Relaxed surfaces of Al2BiAs (I-42d)

Miller indices refer to the conventional cell with roughly a = 6.0 Å, c = 11.8 Å. A slab's termination, or an adsorbate's site, needn't be the most stable one. Unless it was free, the lattice is the bulk crystal's, which may come from another functional.

A (110) slab (12 Al, 6 As and 6 Bi atoms), relaxed in r2SCAN+rVV10:
24
Lattice="7.3153 0 0 -2.387 6.9149 0 0 0 25.3732" pbc="T T F"
Bi 1.415 6.854 6.994
As -1.178 3.425 7.223
Al -0.911 5.743 7.841
Al 4.009 2.497 7.968
Al 0.016 2.761 9.265
As 2.371 3.521 9.475
Al 2.253 6.019 9.496
Bi 7.193 0.072 9.604
As 3.569 0.054 11.543
Al 3.504 2.538 11.483
Bi 6.067 3.512 11.599
Al -1.171 6.23 11.861
Al 2.487 6.23 13.512
As 7.227 0.054 13.83
Bi 2.409 3.512 13.774
Al -0.154 2.538 13.891
Bi 3.535 0.072 15.769
As 6.029 3.521 15.898
Al -1.405 6.019 15.878
Al 3.673 2.761 16.109
Al 0.351 2.497 17.405
Al 2.746 5.743 17.532
As 2.479 3.425 18.15
Bi -2.243 6.854 18.38

A (102) slab (20 Al, 10 As and 10 Bi atoms), relaxed in r2SCAN+rVV10:
40
Lattice="6.0043 0 0 0 16.9162 0 0 0 23.2157" pbc="T T F"
Bi 0.035 12.6 6.95
Bi 0.126 0.01 6.976
As 0.114 4.311 7.316
As 0.024 8.448 7.286
Al 4.892 2.29 7.807
Al 4.991 6.351 7.934
Al 4.702 14.802 7.867
Al 4.802 10.411 7.998
Al 1.523 12.636 9.287
Al 1.331 8.605 9.363
Bi 2.833 2.089 9.503
Al 1.152 4.24 9.547
Bi 2.845 6.36 9.535
As 2.86 10.553 9.488
As 2.853 14.748 9.462
Al 1.332 16.722 9.462
Al 4.378 14.888 11.431
Bi 5.92 12.633 11.507
As 5.894 16.873 11.512
Al 4.596 2.081 11.608
Al 4.153 10.539 11.608
As 5.894 4.206 11.704
Bi 5.92 8.446 11.709
Al 4.378 6.19 11.784
Bi 2.833 2.073 13.712
As 2.86 10.526 13.728
Bi 2.845 14.718 13.681
Al 1.152 16.838 13.668
Al 1.332 4.357 13.753
As 2.853 6.331 13.753
Al 1.523 8.443 13.929
Al 1.331 12.474 13.853
Al 4.802 10.667 15.218
Al 4.702 6.276 15.349
Al 4.991 14.727 15.282
Al 4.892 1.872 15.408
As 0.024 12.631 15.93
As 0.114 16.768 15.9
Bi 0.126 4.152 16.24
Bi 0.035 8.478 16.266

A (211) slab (16 Al, 8 As and 8 Bi atoms), relaxed in r2SCAN+rVV10 with the first 13 atoms held:
32
Lattice="7.3153 0 0 -0.0771 11.2076 0 0 0 24.7028" pbc="T T F"
Al 1.126 0.052 10.361
Bi 2.387 6.4 10.504
Al 7.171 7.369 10.74
As 1.194 2.396 11.159
Al 6.151 3.139 11.302
As 7.238 9.599 11.814
Al 4.88 10.23 12.234
Bi 6.045 5.595 12.469
Al 3.513 6.451 12.981
Bi 4.851 1.591 13.124
Al 2.32 2.561 13.359
As 3.581 8.795 13.779
Al 1.222 9.539 13.922
Bi 1.11 3.404 7.09
Bi 0.416 0.458 7.601
Al 6.406 4.788 8.294
As 6.392 7.24 8.35
Al 5.374 1.027 8.656
As 4.736 3.28 9.216
Al 4.243 7.806 9.192
Al 2.313 3.815 9.527
Bi 3.634 10.386 9.758
As 2.358 4.833 14.418
Al -0.027 5.522 14.943
Bi 1.111 0.789 15.003
Al 5.149 9.326 15.639
Al 6.017 1.757 15.745
Al 3.955 3.803 15.98
Bi 0.186 8.046 16.015
Al 3.258 1.355 16.465
As 6.234 4.061 16.605
As 4.972 11.178 17.187

A (001) slab (12 Al, 6 As and 6 Bi atoms), relaxed in r2SCAN+rVV10:
24
Lattice="6.0043 0 0 0 6.0043 0 0 0 32.3314" pbc="T T F"
Bi 5.783 0.225 8.433
As 3.175 2.83 8.716
Al 1.296 4.184 8.982
Al 4.329 4.528 10.147
Al 1.726 1.412 10.156
Bi 0.036 3.013 11.684
As 3.02 5.977 11.708
Al 4.506 1.28 13.173
Al 1.541 4.706 13.2
As 0.029 0.007 14.668
Bi 3.041 3.002 14.685
Al 1.322 1.501 16.166
Al 4.754 4.503 16.166
Bi 3.041 0 17.646
As 0.029 2.995 17.663
Al 1.541 4.3 19.132
Al 4.506 1.722 19.159
As 3.02 3.03 20.624
Bi 0.036 5.993 20.647
Al 1.726 1.59 22.176
Al 4.329 4.479 22.184
Al 1.296 4.823 23.35
As 3.175 0.172 23.616
Bi 5.783 2.778 23.899
